Relaxed structures from a DFT study of SiF2CH3 adsorbed on Si-terminated TaSi2(10-12)

They can include metastable forms and reference structures, such as a clean host or a free molecule. Learned potentials proposed many of the starting structures, and made any amorphous part.

A slab (CF2H3Si61Ta27), relaxed in rev-vdW-DF2 with the first 45 atoms held:
94
Lattice="14.3049 0 0 -4.6427 10.6756 0 0 0 25" pbc="T T F"
Si 10.787 1.638 6
Si 6.519 2.264 6.038
Si -0.298 5.197 6
Si 9.74 5.822 6.038
Si 2.923 8.755 6
Si -1.344 9.381 6.038
Si 13.721 0.529 6.488
Si 2.636 4.087 6.488
Si 5.857 7.646 6.488
Ta 8.317 0.564 6.88
Si 4.068 1.101 6.86
Ta 11.538 4.123 6.88
Si 7.289 4.66 6.86
Ta 0.454 7.681 6.88
Si 10.509 8.218 6.86
Ta 0.257 3.004 7.31
Ta 3.478 6.563 7.31
Ta 6.698 10.121 7.31
Ta 1.67 0.107 7.74
Ta 4.891 3.665 7.74
Ta 8.112 7.224 7.74
Si 9.069 3.049 7.759
Si -2.015 6.607 7.759
Si 1.205 10.166 7.759
Si 12.182 1.921 8.132
Si 1.098 5.48 8.132
Si 4.319 9.038 8.132
Si 6.761 2.045 8.581
Si 2.493 2.671 8.62
Si 9.981 5.604 8.581
Si 5.714 6.229 8.62
Si -1.103 9.162 8.581
Si 8.935 9.788 8.62
Si 9.695 0.936 9.069
Si -1.389 4.494 9.069
Si 1.831 8.053 9.069
Si 0.042 1.508 9.442
Si 3.263 5.067 9.442
Si 6.483 8.625 9.442
Ta 4.291 0.971 9.461
Ta 7.512 4.53 9.461
Ta 10.733 8.088 9.461
Ta 10.536 3.411 9.891
Ta -0.548 6.97 9.891
Ta 2.672 10.528 9.891
Ta 11.948 0.515 10.301
Si 5.061 3.465 10.307
Ta 0.87 4.072 10.302
Si 8.269 7.003 10.31
Ta 4.084 7.63 10.297
Si -2.821 10.556 10.307
Si 8.179 2.324 10.696
Si 11.4 5.883 10.695
Si 0.323 9.44 10.691
Si 12.779 3.085 11.176
Si 1.686 6.645 11.164
Si 4.911 10.199 11.172
Si 2.69 2.46 11.296
Si 5.93 6.025 11.255
Si 9.141 9.577 11.257
Si 5.641 1.357 11.748
Si 8.876 4.926 11.714
Si -2.218 8.471 11.709
Ta 0.288 1.409 12.027
Ta 3.51 4.999 12.005
Ta 6.731 8.529 12.023
Si 10.405 1.928 12.207
Si -0.685 5.487 12.209
Si 2.546 9.045 12.202
Ta 3.323 0.208 12.357
Ta 6.562 3.793 12.373
Ta 9.765 7.348 12.383
Ta 7.911 0.919 12.842
Ta 11.139 4.476 12.839
Ta 0.048 8.032 12.834
Si 12.204 0.265 12.943
Si 1.128 3.841 12.936
Si 4.352 7.389 12.943
Si 4.182 2.76 13.245
Si 7.368 6.225 13.244
Si -3.712 9.787 13.235
Si 12.749 2.629 13.58
Si 8.868 3.315 13.61
Si 1.708 6.239 13.567
Si -2.22 6.875 13.62
Si 4.904 9.767 13.574
Si 1.014 10.395 13.613
Si 3.645 2.319 15.507
F 2.686 1.026 15.655
H 1.864 3.947 16.076
F 5.019 1.919 16.248
H 3.487 4.628 16.37
C 2.872 3.72 16.45
H 2.796 3.44 17.512

A slab (CF2H3Si61Ta27), relaxed in rev-vdW-DF2 with the first 45 atoms held:
94
Lattice="14.3049 0 0 -4.6427 10.6756 0 0 0 25" pbc="T T F"
Si 10.787 1.638 6
Si 6.519 2.264 6.038
Si -0.298 5.197 6
Si 9.74 5.822 6.038
Si 2.923 8.755 6
Si -1.344 9.381 6.038
Si 13.721 0.529 6.488
Si 2.636 4.087 6.488
Si 5.857 7.646 6.488
Ta 8.317 0.564 6.88
Si 4.068 1.101 6.86
Ta 11.538 4.123 6.88
Si 7.289 4.66 6.86
Ta 0.454 7.681 6.88
Si 10.509 8.218 6.86
Ta 0.257 3.004 7.31
Ta 3.478 6.563 7.31
Ta 6.698 10.121 7.31
Ta 1.67 0.107 7.74
Ta 4.891 3.665 7.74
Ta 8.112 7.224 7.74
Si 9.069 3.049 7.759
Si -2.015 6.607 7.759
Si 1.205 10.166 7.759
Si 12.182 1.921 8.132
Si 1.098 5.48 8.132
Si 4.319 9.038 8.132
Si 6.761 2.045 8.581
Si 2.493 2.671 8.62
Si 9.981 5.604 8.581
Si 5.714 6.229 8.62
Si -1.103 9.162 8.581
Si 8.935 9.788 8.62
Si 9.695 0.936 9.069
Si -1.389 4.494 9.069
Si 1.831 8.053 9.069
Si 0.042 1.508 9.442
Si 3.263 5.067 9.442
Si 6.483 8.625 9.442
Ta 4.291 0.971 9.461
Ta 7.512 4.53 9.461
Ta 10.733 8.088 9.461
Ta 10.536 3.411 9.891
Ta -0.548 6.97 9.891
Ta 2.672 10.528 9.891
Ta 11.953 0.514 10.3
Si 5.048 3.445 10.31
Ta 0.864 4.071 10.298
Si 8.264 6.997 10.307
Ta 4.084 7.632 10.301
Si -2.803 10.583 10.307
Si 8.179 2.325 10.694
Si 11.407 5.88 10.691
Si 0.316 9.441 10.695
Si 12.77 3.087 11.168
Si 1.691 6.64 11.171
Si 4.915 10.201 11.175
Si 2.708 2.466 11.257
Si 5.92 6.018 11.258
Si 9.129 9.577 11.294
Si 5.655 1.368 11.714
Si 8.867 4.913 11.71
Si -2.222 8.473 11.746
Ta 0.287 1.439 12.005
Ta 3.51 4.971 12.023
Ta 6.73 8.527 12.027
Si 10.399 1.927 12.208
Si -0.676 5.487 12.202
Si 2.542 9.044 12.207
Ta 3.341 0.234 12.372
Ta 6.544 3.789 12.384
Ta 9.764 7.326 12.358
Ta 7.918 0.917 12.838
Ta 11.133 4.471 12.833
Ta 0.047 8.036 12.841
Si 12.207 0.282 12.938
Si 1.13 3.829 12.944
Si 4.34 7.385 12.943
Si 4.147 2.666 13.245
Si 7.372 6.229 13.235
Si -3.683 9.876 13.238
Si 12.784 2.668 13.573
Si 8.865 3.316 13.62
Si 1.682 6.208 13.573
Si -2.207 6.835 13.611
Si 4.895 9.755 13.58
Si 1.005 10.431 13.61
Si 10.071 9.452 15.499
F 9.296 8.045 15.688
F 8.997 10.565 15.966
H -2.046 8.747 16.398
H -2.306 10.496 16.617
C -2.792 9.51 16.661
H -3.139 9.33 17.69

A slab (CF2H3Si61Ta27), relaxed in rev-vdW-DF2 with the first 45 atoms held:
94
Lattice="14.3049 0 0 -4.6427 10.6756 0 0 0 25" pbc="T T F"
Si 10.787 1.638 6
Si 6.519 2.264 6.038
Si -0.298 5.197 6
Si 9.74 5.822 6.038
Si 2.923 8.755 6
Si -1.344 9.381 6.038
Si 13.721 0.529 6.488
Si 2.636 4.087 6.488
Si 5.857 7.646 6.488
Ta 8.317 0.564 6.88
Si 4.068 1.101 6.86
Ta 11.538 4.123 6.88
Si 7.289 4.66 6.86
Ta 0.454 7.681 6.88
Si 10.509 8.218 6.86
Ta 0.257 3.004 7.31
Ta 3.478 6.563 7.31
Ta 6.698 10.121 7.31
Ta 1.67 0.107 7.74
Ta 4.891 3.665 7.74
Ta 8.112 7.224 7.74
Si 9.069 3.049 7.759
Si -2.015 6.607 7.759
Si 1.205 10.166 7.759
Si 12.182 1.921 8.132
Si 1.098 5.48 8.132
Si 4.319 9.038 8.132
Si 6.761 2.045 8.581
Si 2.493 2.671 8.62
Si 9.981 5.604 8.581
Si 5.714 6.229 8.62
Si -1.103 9.162 8.581
Si 8.935 9.788 8.62
Si 9.695 0.936 9.069
Si -1.389 4.494 9.069
Si 1.831 8.053 9.069
Si 0.042 1.508 9.442
Si 3.263 5.067 9.442
Si 6.483 8.625 9.442
Ta 4.291 0.971 9.461
Ta 7.512 4.53 9.461
Ta 10.733 8.088 9.461
Ta 10.536 3.411 9.891
Ta -0.548 6.97 9.891
Ta 2.672 10.528 9.891
Ta 11.948 0.515 10.301
Si 5.061 3.465 10.307
Ta 0.87 4.072 10.302
Si 8.269 7.003 10.31
Ta 4.084 7.63 10.297
Si -2.821 10.556 10.307
Si 8.179 2.324 10.696
Si 11.4 5.883 10.695
Si 0.323 9.44 10.691
Si 12.779 3.085 11.176
Si 1.686 6.645 11.164
Si 4.911 10.199 11.172
Si 2.69 2.459 11.296
Si 5.929 6.024 11.255
Si 9.141 9.576 11.256
Si 5.641 1.357 11.748
Si 8.876 4.926 11.714
Si -2.218 8.471 11.709
Ta 0.288 1.408 12.026
Ta 3.51 4.999 12.005
Ta 6.731 8.529 12.023
Si 10.405 1.928 12.207
Si -0.686 5.487 12.209
Si 2.546 9.045 12.202
Ta 3.323 0.208 12.358
Ta 6.562 3.793 12.374
Ta 9.765 7.348 12.383
Ta 7.91 0.919 12.842
Ta 11.139 4.476 12.839
Ta 0.048 8.031 12.834
Si 12.204 0.264 12.943
Si 1.128 3.841 12.935
Si 4.352 7.389 12.943
Si 4.181 2.761 13.245
Si 7.368 6.225 13.244
Si -3.714 9.786 13.235
Si 12.748 2.629 13.58
Si 8.868 3.315 13.61
Si 1.708 6.239 13.567
Si -2.22 6.876 13.62
Si 4.904 9.768 13.574
Si 1.015 10.393 13.613
Si 3.63 2.299 15.5
F 2.717 0.969 15.632
H 1.782 3.856 16.06
F 5.008 1.944 16.255
C 2.794 3.663 16.443
H 3.376 4.595 16.379
H 2.716 3.37 17.501

A slab (CF2H3Si61Ta27), relaxed in rev-vdW-DF2 with the first 45 atoms held:
94
Lattice="14.3049 0 0 -4.6427 10.6756 0 0 0 25" pbc="T T F"
Si 10.787 1.638 6
Si 6.519 2.264 6.038
Si -0.298 5.197 6
Si 9.74 5.822 6.038
Si 2.923 8.755 6
Si -1.344 9.381 6.038
Si 13.721 0.529 6.488
Si 2.636 4.087 6.488
Si 5.857 7.646 6.488
Ta 8.317 0.564 6.88
Si 4.068 1.101 6.86
Ta 11.538 4.123 6.88
Si 7.289 4.66 6.86
Ta 0.454 7.681 6.88
Si 10.509 8.218 6.86
Ta 0.257 3.004 7.31
Ta 3.478 6.563 7.31
Ta 6.698 10.121 7.31
Ta 1.67 0.107 7.74
Ta 4.891 3.665 7.74
Ta 8.112 7.224 7.74
Si 9.069 3.049 7.759
Si -2.015 6.607 7.759
Si 1.205 10.166 7.759
Si 12.182 1.921 8.132
Si 1.098 5.48 8.132
Si 4.319 9.038 8.132
Si 6.761 2.045 8.581
Si 2.493 2.671 8.62
Si 9.981 5.604 8.581
Si 5.714 6.229 8.62
Si -1.103 9.162 8.581
Si 8.935 9.788 8.62
Si 9.695 0.936 9.069
Si -1.389 4.494 9.069
Si 1.831 8.053 9.069
Si 0.042 1.508 9.442
Si 3.263 5.067 9.442
Si 6.483 8.625 9.442
Ta 4.291 0.971 9.461
Ta 7.512 4.53 9.461
Ta 10.733 8.088 9.461
Ta 10.536 3.411 9.891
Ta -0.548 6.97 9.891
Ta 2.672 10.528 9.891
Ta 11.947 0.515 10.301
Si 5.061 3.465 10.307
Ta 0.87 4.072 10.301
Si 8.268 7.002 10.31
Ta 4.084 7.63 10.297
Si -2.82 10.556 10.308
Si 8.179 2.324 10.696
Si 11.4 5.883 10.694
Si 0.323 9.44 10.692
Si 12.779 3.085 11.176
Si 1.686 6.645 11.164
Si 4.911 10.199 11.172
Si 2.69 2.459 11.296
Si 5.929 6.024 11.256
Si 9.141 9.576 11.255
Si 5.64 1.357 11.749
Si 8.876 4.926 11.714
Si -2.218 8.471 11.709
Ta 0.288 1.408 12.026
Ta 3.509 4.998 12.006
Ta 6.731 8.529 12.023
Si 10.405 1.928 12.207
Si -0.686 5.486 12.209
Si 2.546 9.045 12.201
Ta 3.322 0.208 12.359
Ta 6.562 3.793 12.374
Ta 9.764 7.348 12.383
Ta 7.911 0.919 12.842
Ta 11.139 4.476 12.839
Ta 0.048 8.031 12.834
Si 12.204 0.264 12.943
Si 1.127 3.84 12.934
Si 4.352 7.388 12.943
Si 4.181 2.762 13.245
Si 7.369 6.225 13.243
Si -3.716 9.786 13.234
Si 12.747 2.628 13.58
Si 8.868 3.315 13.61
Si 1.706 6.238 13.568
Si -2.22 6.875 13.62
Si 4.904 9.767 13.574
Si 1.016 10.392 13.613
Si 3.625 2.28 15.495
F 2.746 0.927 15.615
H 1.731 3.784 16.049
F 5.006 1.959 16.26
C 2.746 3.617 16.438
H 3.302 4.565 16.382
H 2.669 3.317 17.495

A slab (CF2H3Si61Ta27), relaxed in rev-vdW-DF2 with the first 45 atoms held:
94
Lattice="14.3049 0 0 -4.6427 10.6756 0 0 0 25" pbc="T T F"
Si 10.787 1.638 6
Si 6.519 2.264 6.038
Si -0.298 5.197 6
Si 9.74 5.822 6.038
Si 2.923 8.755 6
Si -1.344 9.381 6.038
Si 13.721 0.529 6.488
Si 2.636 4.087 6.488
Si 5.857 7.646 6.488
Ta 8.317 0.564 6.88
Si 4.068 1.101 6.86
Ta 11.538 4.123 6.88
Si 7.289 4.66 6.86
Ta 0.454 7.681 6.88
Si 10.509 8.218 6.86
Ta 0.257 3.004 7.31
Ta 3.478 6.563 7.31
Ta 6.698 10.121 7.31
Ta 1.67 0.107 7.74
Ta 4.891 3.665 7.74
Ta 8.112 7.224 7.74
Si 9.069 3.049 7.759
Si -2.015 6.607 7.759
Si 1.205 10.166 7.759
Si 12.182 1.921 8.132
Si 1.098 5.48 8.132
Si 4.319 9.038 8.132
Si 6.761 2.045 8.581
Si 2.493 2.671 8.62
Si 9.981 5.604 8.581
Si 5.714 6.229 8.62
Si -1.103 9.162 8.581
Si 8.935 9.788 8.62
Si 9.695 0.936 9.069
Si -1.389 4.494 9.069
Si 1.831 8.053 9.069
Si 0.042 1.508 9.442
Si 3.263 5.067 9.442
Si 6.483 8.625 9.442
Ta 4.291 0.971 9.461
Ta 7.512 4.53 9.461
Ta 10.733 8.088 9.461
Ta 10.536 3.411 9.891
Ta -0.548 6.97 9.891
Ta 2.672 10.528 9.891
Ta 11.948 0.515 10.301
Si 5.061 3.465 10.307
Ta 0.87 4.072 10.301
Si 8.269 7.003 10.31
Ta 4.084 7.63 10.297
Si -2.821 10.556 10.307
Si 8.179 2.324 10.696
Si 11.4 5.883 10.695
Si 0.323 9.44 10.691
Si 12.779 3.085 11.176
Si 1.686 6.645 11.164
Si 4.911 10.199 11.172
Si 2.69 2.459 11.296
Si 5.929 6.024 11.256
Si 9.141 9.576 11.255
Si 5.641 1.357 11.748
Si 8.876 4.926 11.714
Si -2.218 8.471 11.709
Ta 0.288 1.408 12.026
Ta 3.51 4.998 12.005
Ta 6.731 8.529 12.023
Si 10.405 1.928 12.207
Si -0.685 5.486 12.209
Si 2.546 9.045 12.202
Ta 3.323 0.208 12.358
Ta 6.562 3.793 12.374
Ta 9.765 7.348 12.383
Ta 7.911 0.919 12.842
Ta 11.139 4.476 12.839
Ta 0.048 8.031 12.834
Si 12.204 0.264 12.943
Si 1.128 3.84 12.935
Si 4.352 7.389 12.943
Si 4.181 2.761 13.245
Si 7.368 6.225 13.244
Si -3.715 9.786 13.234
Si 12.748 2.628 13.58
Si 8.868 3.315 13.61
Si 1.707 6.238 13.567
Si -2.22 6.875 13.62
Si 4.904 9.768 13.574
Si 1.016 10.393 13.613
Si 3.628 2.29 15.497
F 2.737 0.946 15.624
H 1.749 3.81 16.055
F 5.009 1.959 16.258
C 2.765 3.639 16.439
H 3.328 4.581 16.373
H 2.693 3.345 17.497
